Relaxed structures from a DFT study of atomic H adsorbed on Mo(321) precovered with 10.8 O per nm²

They can include metastable forms and reference structures, such as a clean host or a free molecule. Learned potentials proposed many of the starting structures, and made any amorphous part.

A slab (Mo66O12), relaxed in rev-vdW-DF2 with the first 30 atoms held:
78
Lattice="9.9571 0 0 -1.9914 11.1768 0 0 0 25" pbc="T T F"
Mo 0 0 6
Mo 7.966 1.863 6
Mo 5.974 3.726 6
Mo 3.983 5.588 6
Mo 1.991 7.451 6
Mo 0 9.314 6
Mo 2.987 0.532 6.841
Mo 0.996 2.395 6.841
Mo 8.961 4.258 6.841
Mo 6.97 6.121 6.841
Mo 4.978 7.983 6.841
Mo 2.987 9.846 6.841
Mo 5.974 1.065 7.683
Mo 3.983 2.927 7.683
Mo 1.991 4.79 7.683
Mo 0 6.653 7.683
Mo 7.966 8.516 7.683
Mo 5.974 10.379 7.683
Mo 8.961 1.597 8.525
Mo 6.97 3.46 8.525
Mo 4.978 5.322 8.525
Mo 2.987 7.185 8.525
Mo 0.996 9.048 8.525
Mo -0.996 10.911 8.525
Mo 3.983 0.266 9.366
Mo 1.991 2.129 9.366
Mo 0 3.992 9.366
Mo 7.966 5.854 9.366
Mo 5.974 7.717 9.366
Mo 3.983 9.58 9.366
Mo 6.99 0.782 10.194
Mo 4.99 2.644 10.216
Mo 3.008 4.51 10.203
Mo 1.015 6.369 10.213
Mo -0.983 8.235 10.197
Mo 6.989 10.097 10.214
Mo 8.003 3.155 11.018
Mo 6.012 5.019 11.044
Mo 4.018 6.869 11.036
Mo 0.037 10.613 11.045
Mo 0.048 1.306 11.064
Mo 2.029 8.747 11.056
Mo 3.021 1.859 11.932
Mo -0.973 5.575 11.906
Mo 6.968 7.405 11.916
Mo 5.005 9.296 11.91
Mo 2.996 11.132 11.919
Mo 1.001 3.672 11.955
Mo 6.104 2.337 12.741
Mo 8.077 0.487 12.766
Mo 4.088 4.222 12.778
Mo 2.079 6.014 12.755
Mo 0.095 7.943 12.766
Mo 8.062 9.757 12.755
Mo 7.008 4.672 13.474
Mo 4.996 6.581 13.549
Mo 2.979 8.331 13.53
Mo 1.007 10.361 13.548
Mo 1.028 0.914 13.556
Mo 8.976 2.915 13.561
Mo -0.208 5.372 14.329
Mo 7.842 7.257 14.324
Mo 5.746 9.086 14.321
Mo 3.874 10.991 14.301
O 9.123 1.108 14.416
O 1.157 8.554 14.415
Mo 3.828 1.721 14.452
Mo 1.842 3.555 14.459
O 5.806 1.79 14.725
O 7.694 9.212 14.727
O 3.808 3.722 14.771
O 1.738 5.538 14.752
O 7.934 5.451 15.137
O 1.976 1.716 15.222
O 5.896 7.208 15.195
O 3.963 9.198 15.151
O 1.968 11.083 15.199
O 0.001 3.561 15.256

A slab (Mo66O12), relaxed in rev-vdW-DF2 with the first 30 atoms held:
78
Lattice="9.9571 0 0 -1.9914 11.1768 0 0 0 25" pbc="T T F"
Mo 0 0 6
Mo 7.966 1.863 6
Mo 5.974 3.726 6
Mo 3.983 5.588 6
Mo 1.991 7.451 6
Mo 0 9.314 6
Mo 2.987 0.532 6.841
Mo 0.996 2.395 6.841
Mo 8.961 4.258 6.841
Mo 6.97 6.121 6.841
Mo 4.978 7.983 6.841
Mo 2.987 9.846 6.841
Mo 5.974 1.065 7.683
Mo 3.983 2.927 7.683
Mo 1.991 4.79 7.683
Mo 0 6.653 7.683
Mo 7.966 8.516 7.683
Mo 5.974 10.379 7.683
Mo 8.961 1.597 8.525
Mo 6.97 3.46 8.525
Mo 4.978 5.322 8.525
Mo 2.987 7.185 8.525
Mo 0.996 9.048 8.525
Mo -0.996 10.911 8.525
Mo 3.983 0.266 9.366
Mo 1.991 2.129 9.366
Mo 0 3.992 9.366
Mo 7.966 5.854 9.366
Mo 5.974 7.717 9.366
Mo 3.983 9.58 9.366
Mo 6.991 0.778 10.187
Mo 4.999 2.662 10.193
Mo 3.005 4.525 10.197
Mo 1.001 6.381 10.239
Mo -0.967 8.22 10.241
Mo 7.005 10.092 10.218
Mo 8.008 3.154 11.017
Mo 6.019 5.033 11.036
Mo 4.019 6.875 11.029
Mo 0.043 1.292 11.063
Mo 2.036 8.739 11.054
Mo 0.045 10.61 11.064
Mo 3.011 1.897 11.869
Mo 5.017 9.281 11.884
Mo 3.021 11.148 11.889
Mo 0.99 3.684 11.955
Mo -0.984 5.572 11.956
Mo 6.979 7.402 11.96
Mo 6.085 2.384 12.698
Mo 8.052 0.467 12.769
Mo 4.07 4.223 12.777
Mo 2.083 6.034 12.759
Mo 8.048 9.742 12.782
Mo 0.111 7.964 12.927
Mo 1.023 0.927 13.549
Mo 8.94 2.866 13.515
Mo 7.004 4.653 13.488
Mo 4.953 6.566 13.526
Mo 3.026 8.406 13.508
Mo 1.05 10.465 13.454
Mo 3.801 1.711 14.291
Mo 5.775 9.062 14.297
Mo 3.921 11.073 14.252
O 9.101 1.081 14.417
Mo -0.211 5.388 14.447
O 1.34 8.809 14.437
Mo 1.821 3.615 14.454
Mo 7.684 7.229 14.492
O 5.741 1.798 14.704
O 3.761 3.769 14.78
O 1.757 5.596 14.763
O 7.694 9.241 14.752
O -0.369 7.294 14.886
O 4.006 9.301 15.132
O 1.993 1.759 15.173
O -0.063 3.573 15.211
O 7.83 5.347 15.191
O 5.825 7.166 15.23

A slab (Mo66O12), relaxed in rev-vdW-DF2 with the first 30 atoms held:
78
Lattice="9.9571 0 0 -1.9914 11.1768 0 0 0 25" pbc="T T F"
Mo 0 0 6
Mo 7.966 1.863 6
Mo 5.974 3.726 6
Mo 3.983 5.588 6
Mo 1.991 7.451 6
Mo 0 9.314 6
Mo 2.987 0.532 6.841
Mo 0.996 2.395 6.841
Mo 8.961 4.258 6.841
Mo 6.97 6.121 6.841
Mo 4.978 7.983 6.841
Mo 2.987 9.846 6.841
Mo 5.974 1.065 7.683
Mo 3.983 2.927 7.683
Mo 1.991 4.79 7.683
Mo 0 6.653 7.683
Mo 7.966 8.516 7.683
Mo 5.974 10.379 7.683
Mo 8.961 1.597 8.525
Mo 6.97 3.46 8.525
Mo 4.978 5.322 8.525
Mo 2.987 7.185 8.525
Mo 0.996 9.048 8.525
Mo -0.996 10.911 8.525
Mo 3.983 0.266 9.366
Mo 1.991 2.129 9.366
Mo 0 3.992 9.366
Mo 7.966 5.854 9.366
Mo 5.974 7.717 9.366
Mo 3.983 9.58 9.366
Mo 7.005 0.792 10.217
Mo 5.005 2.642 10.221
Mo 3.011 4.51 10.193
Mo 1.014 6.372 10.202
Mo -0.985 8.244 10.195
Mo 6.976 10.109 10.232
Mo 8.005 3.15 11.035
Mo 6.015 5.009 11.05
Mo 4.019 6.865 11.03
Mo 0.036 10.615 11.033
Mo 0.045 1.304 11.068
Mo 2.036 8.757 11.052
Mo 3.03 1.858 11.92
Mo 1.013 3.693 11.945
Mo -0.986 5.582 11.899
Mo 6.962 7.401 11.919
Mo 4.997 9.284 11.899
Mo 3.011 11.151 11.915
Mo 2.067 6.018 12.726
Mo 0.073 7.926 12.741
Mo 6.106 2.33 12.792
Mo 4.079 4.231 12.762
Mo 8.058 9.749 12.778
Mo 8.096 0.499 12.899
Mo 1.069 0.943 13.531
Mo 6.994 4.682 13.487
Mo 4.93 6.612 13.531
Mo 2.957 8.38 13.501
Mo 0.971 10.327 13.515
Mo 9.008 2.974 13.55
Mo -0.213 5.41 14.332
Mo 7.875 7.282 14.328
Mo 5.794 9.068 14.297
Mo 3.729 10.89 14.319
O 9.279 1.235 14.42
Mo 3.826 1.742 14.44
O 1.163 8.527 14.407
Mo 1.844 3.59 14.46
O 1.741 5.58 14.735
O 5.757 1.818 14.759
O 3.81 3.742 14.762
O 7.825 9.205 14.771
O 5.572 10.894 14.858
O 7.922 5.469 15.14
O 1.978 1.743 15.207
O 5.911 7.282 15.156
O 1.933 11.064 15.178
O 0.009 3.615 15.262

A slab (Mo66O12), relaxed in rev-vdW-DF2 with the first 30 atoms held:
78
Lattice="9.9571 0 0 -1.9914 11.1768 0 0 0 25" pbc="T T F"
Mo 0 0 6
Mo 7.966 1.863 6
Mo 5.974 3.726 6
Mo 3.983 5.588 6
Mo 1.991 7.451 6
Mo 0 9.314 6
Mo 2.987 0.532 6.841
Mo 0.996 2.395 6.841
Mo 8.961 4.258 6.841
Mo 6.97 6.121 6.841
Mo 4.978 7.983 6.841
Mo 2.987 9.846 6.841
Mo 5.974 1.065 7.683
Mo 3.983 2.927 7.683
Mo 1.991 4.79 7.683
Mo 0 6.653 7.683
Mo 7.966 8.516 7.683
Mo 5.974 10.379 7.683
Mo 8.961 1.597 8.525
Mo 6.97 3.46 8.525
Mo 4.978 5.322 8.525
Mo 2.987 7.185 8.525
Mo 0.996 9.048 8.525
Mo -0.996 10.911 8.525
Mo 3.983 0.266 9.366
Mo 1.991 2.129 9.366
Mo 0 3.992 9.366
Mo 7.966 5.854 9.366
Mo 5.974 7.717 9.366
Mo 3.983 9.58 9.366
Mo 6.984 0.806 10.204
Mo 4.982 2.665 10.233
Mo 3.011 4.503 10.243
Mo 1.02 6.369 10.205
Mo -0.98 8.236 10.178
Mo 6.984 10.117 10.192
Mo 0.025 1.308 11.044
Mo 2.023 8.756 11.04
Mo 0.029 10.605 11.023
Mo 8.005 3.151 11.071
Mo 6.016 5.022 11.068
Mo 4.019 6.891 11.079
Mo 2.995 1.836 11.912
Mo -0.964 5.539 11.898
Mo 7.011 7.438 11.889
Mo 5.019 9.326 11.855
Mo 2.993 11.141 11.917
Mo 1.028 3.701 11.957
Mo 0.091 7.899 12.733
Mo 8.09 9.856 12.7
Mo 8.034 0.434 12.796
Mo 6.054 2.297 12.797
Mo 2.067 6.013 12.776
Mo 4.122 4.221 12.94
Mo 1.011 0.968 13.495
Mo 5.042 6.766 13.487
Mo 2.942 8.463 13.533
Mo 0.968 10.298 13.523
Mo 8.906 2.793 13.594
Mo 6.977 4.785 13.563
Mo 3.817 1.598 14.324
Mo -0.182 5.321 14.303
Mo 7.968 7.378 14.285
Mo 5.89 9.075 14.29
O 7.075 2.963 14.448
O 1.097 8.528 14.441
Mo 3.768 10.912 14.353
Mo 1.692 3.48 14.517
O 5.258 5.112 14.498
O 1.744 5.502 14.743
O 7.819 9.293 14.741
O 3.619 3.477 14.836
O 5.652 11.069 14.796
O 4.295 8.083 14.986
O 1.842 1.613 15.197
O 8.042 5.633 15.192
O 1.993 11.031 15.214
O -0.114 3.486 15.297

A slab (HMo66O12), relaxed in rev-vdW-DF2 with the first 30 atoms held:
79
Lattice="9.9571 0 0 -1.9914 11.1768 0 0 0 22.5" pbc="T T F"
Mo 0 0 6
Mo 7.966 1.863 6
Mo 5.974 3.726 6
Mo 3.983 5.588 6
Mo 1.991 7.451 6
Mo 0 9.314 6
Mo 2.987 0.532 6.841
Mo 0.996 2.395 6.841
Mo 8.961 4.258 6.841
Mo 6.97 6.121 6.841
Mo 4.978 7.983 6.841
Mo 2.987 9.846 6.841
Mo 5.974 1.065 7.683
Mo 3.983 2.927 7.683
Mo 1.991 4.79 7.683
Mo 0 6.653 7.683
Mo 7.966 8.516 7.683
Mo 5.974 10.379 7.683
Mo 8.961 1.597 8.525
Mo 6.97 3.46 8.525
Mo 4.978 5.322 8.525
Mo 2.987 7.185 8.525
Mo 0.996 9.048 8.525
Mo -0.996 10.911 8.525
Mo 3.983 0.266 9.366
Mo 1.991 2.129 9.366
Mo 0 3.992 9.366
Mo 7.966 5.854 9.366
Mo 5.974 7.717 9.366
Mo 3.983 9.58 9.366
Mo 6.999 0.779 10.212
Mo 5.006 2.646 10.204
Mo 3.008 4.51 10.209
Mo 1.016 6.372 10.208
Mo -0.968 8.234 10.216
Mo 7.004 10.099 10.223
Mo 0.052 1.297 11.031
Mo 8.02 3.151 11.034
Mo 6.025 5.01 11.028
Mo 4.033 6.878 11.033
Mo 2.045 8.739 11.034
Mo 0.054 10.604 11.05
Mo 2.995 1.847 11.932
Mo 0.999 3.711 11.927
Mo 8.962 5.566 11.935
Mo 6.974 7.429 11.934
Mo 4.987 9.293 11.936
Mo 3.006 11.164 11.928
Mo 4.075 4.223 12.744
Mo 8.073 0.499 12.762
Mo 6.072 2.362 12.756
Mo 2.08 6.096 12.759
Mo 0.093 7.937 12.764
Mo 8.049 9.8 12.777
Mo 1.053 1 13.485
Mo 9.018 2.81 13.489
Mo 6.997 4.67 13.475
Mo 5.012 6.526 13.475
Mo 3.023 8.406 13.49
Mo 1.08 10.253 13.5
H -0.608 10.565 14.31
Mo 3.817 1.759 14.427
Mo 1.82 3.619 14.425
Mo -0.194 5.467 14.43
Mo 7.77 7.29 14.424
Mo 5.767 9.173 14.426
Mo 3.8 11.057 14.428
O 5.779 1.872 14.758
O 3.786 3.748 14.753
O 1.775 5.604 14.756
O -0.221 7.453 14.757
O 7.709 9.247 14.784
O 5.764 11.168 14.752
O 5.862 7.292 15.145
O 1.926 1.776 15.164
O -0.084 3.591 15.151
O 7.86 5.419 15.15
O 3.878 9.176 15.156
O 1.93 11.074 15.176

A slab (HMo66O12), relaxed in rev-vdW-DF2 with the first 30 atoms held:
79
Lattice="9.9571 0 0 -1.9914 11.1768 0 0 0 22.5" pbc="T T F"
Mo 0 0 6
Mo 7.966 1.863 6
Mo 5.974 3.726 6
Mo 3.983 5.588 6
Mo 1.991 7.451 6
Mo 0 9.314 6
Mo 2.987 0.532 6.841
Mo 0.996 2.395 6.841
Mo 8.961 4.258 6.841
Mo 6.97 6.121 6.841
Mo 4.978 7.983 6.841
Mo 2.987 9.846 6.841
Mo 5.974 1.065 7.683
Mo 3.983 2.927 7.683
Mo 1.991 4.79 7.683
Mo 0 6.653 7.683
Mo 7.966 8.516 7.683
Mo 5.974 10.379 7.683
Mo 8.961 1.597 8.525
Mo 6.97 3.46 8.525
Mo 4.978 5.322 8.525
Mo 2.987 7.185 8.525
Mo 0.996 9.048 8.525
Mo -0.996 10.911 8.525
Mo 3.983 0.266 9.366
Mo 1.991 2.129 9.366
Mo 0 3.992 9.366
Mo 7.966 5.854 9.366
Mo 5.974 7.717 9.366
Mo 3.983 9.58 9.366
Mo 6.993 0.777 10.217
Mo 5.002 2.645 10.2
Mo 3.01 4.511 10.208
Mo 1.01 6.372 10.193
Mo -0.979 8.235 10.221
Mo 7.006 10.098 10.224
Mo 0.043 1.288 11.017
Mo 8.007 3.147 11.033
Mo 6.015 5.01 11.041
Mo 2.036 8.747 11.03
Mo 4.031 6.89 11.06
Mo 0.051 10.612 11.054
Mo 2.992 1.829 11.934
Mo 1.014 3.712 11.897
Mo 8.957 5.549 11.906
Mo 6.988 7.433 11.941
Mo 3.015 11.17 11.925
Mo 4.991 9.279 11.956
Mo 4.057 4.167 12.748
Mo 8.089 0.48 12.766
Mo 6.067 2.364 12.764
Mo 2.082 6.08 12.756
Mo 0.11 7.922 12.751
Mo 8.069 9.803 12.8
Mo 1.051 1.039 13.511
Mo 8.986 2.802 13.46
Mo 6.987 4.695 13.511
Mo 4.98 6.465 13.539
Mo 2.984 8.474 13.52
Mo 1.109 10.262 13.509
H -0.659 10.517 14.223
Mo 1.774 3.514 14.314
Mo -0.134 5.404 14.293
O 3.136 6.688 14.414
Mo 7.75 7.274 14.437
Mo 5.78 9.156 14.432
Mo 3.819 11.061 14.444
Mo 3.827 1.717 14.459
O 3.717 3.699 14.75
O -0.225 7.364 14.721
O 5.794 1.878 14.769
O 7.715 9.227 14.806
O 5.781 11.158 14.761
O -0.049 3.596 15.112
O 1.959 1.675 15.22
O 7.867 5.426 15.159
O 5.889 7.303 15.195
O 3.921 9.224 15.202
O 1.948 11.039 15.202
